Relaxed surfaces of InZr3 (I4/mmm)

Miller indices refer to the conventional cell with roughly a = 4.3 Å, c = 9.8 Å. A slab's termination, or an adsorbate's site, needn't be the most stable one. Unless it was free, the lattice is the bulk crystal's, which may come from another functional.

A (001) slab (3 In and 9 Zr atoms), relaxed in r2SCAN with the first 4 atoms held:
12
Lattice="4.3713 0 0 0 4.3713 0 0 0 26.7927" pbc="T T F"
In 0 0 12.217
Zr 2.186 2.186 12.217
Zr 2.186 0 14.576
Zr 0 2.186 14.576
In 2.186 2.186 7.548
Zr 0 0 7.55
Zr 2.186 0 9.811
Zr 0 2.186 9.811
In 2.186 2.186 16.912
Zr 0 0 16.97
Zr 2.186 0 19.166
Zr 0 2.186 19.166

A (114) slab (7 In and 21 Zr atoms), relaxed in r2SCAN with the first 12 atoms held:
28
Lattice="6.182 0 0 3.091 7.7761 0 0 0 27.1877" pbc="T T F"
Zr 4.636 5.521 11.25
Zr 7.727 5.521 11.25
Zr 3.091 0.404 12.188
In 6.182 0.404 12.188
Zr 1.545 3.063 13.125
Zr 4.636 3.063 13.125
Zr 3.091 5.723 14.063
In 6.182 5.723 14.063
Zr 1.545 0.606 15
Zr 4.636 0.606 15
In 3.091 3.266 15.938
Zr 6.182 3.266 15.938
Zr 1.581 2.81 7.761
Zr 4.601 2.81 7.761
Zr 3.091 5.279 8.44
In 6.182 5.435 8.363
Zr 1.544 0.238 9.451
Zr 4.638 0.238 9.451
Zr 6.182 2.849 10.328
In 3.091 2.892 10.38
Zr 4.604 5.937 16.853
Zr 7.76 5.937 16.853
Zr 3.091 0.794 17.837
In 6.182 0.798 17.876
Zr 1.634 3.462 18.634
Zr 4.548 3.462 18.634
In 6.182 5.915 19.584
Zr 3.091 6.087 19.555

A (001) slab (2 In and 6 Zr atoms), relaxed in r2SCAN with the first 4 atoms held:
8
Lattice="4.3713 0 0 0 4.3713 0 0 0 22.0756" pbc="T T F"
In 2.186 2.186 6.338
Zr 0 0 6.352
Zr 2.186 0 8.609
Zr 0 2.186 8.609
In 0 0 10.975
Zr 2.186 2.186 11.044
Zr 2.186 0 13.229
Zr 0 2.186 13.229

A (001) slab (2 In and 6 Zr atoms), relaxed in r2SCAN with the first 4 atoms held:
8
Lattice="4.3713 0 0 0 4.3713 0 0 0 22.0756" pbc="T T F"
Zr 2.186 0 6.394
Zr 0 2.186 6.394
In 0 0 8.609
Zr 2.186 2.186 8.609
Zr 2.186 0 11.017
Zr 0 2.186 11.017
Zr 0 0 13.263
In 2.186 2.186 13.278

A (001) slab with H added as an adsorbate (1 H, 4 In and 12 Zr atoms), relaxed in r2SCAN with the first 8 atoms held:
17
Lattice="4.3713 4.3713 0 -4.3713 4.3713 0 0 0 22.0756" pbc="T T F"
In -2.186 2.186 6.338
In 2.186 2.186 6.338
Zr 0 0 6.352
Zr 0 4.371 6.352
Zr 0 2.186 8.609
Zr -2.186 4.371 8.609
Zr 2.186 4.371 8.609
Zr 0 6.557 8.609
In 0 0 10.937
Zr -2.186 2.186 11.049
Zr 2.186 2.186 11.049
In 0 4.371 10.994
Zr 0 2.175 13.22
Zr -2.196 4.371 13.22
Zr 2.196 4.371 13.22
Zr 0 6.568 13.22
H 0 0 14.06

A (001) slab with H added as an adsorbate (1 H, 4 In and 12 Zr atoms), relaxed in r2SCAN with the first 8 atoms held:
17
Lattice="4.3713 4.3713 0 -4.3713 4.3713 0 0 0 22.0756" pbc="T T F"
In -2.186 2.186 6.338
In 2.186 2.186 6.338
Zr 0 0 6.352
Zr 0 4.371 6.352
Zr 0 2.186 8.609
Zr -2.186 4.371 8.609
Zr 2.186 4.371 8.609
Zr 0 6.557 8.609
In 0 0 10.981
Zr -2.186 2.186 11.048
In 0 4.371 10.981
Zr 2.186 2.186 11.05
H -2.186 2.186 13.16
Zr 0.017 2.186 13.236
Zr -2.186 4.388 13.236
Zr 2.186 4.354 13.236
Zr -0.017 6.557 13.236
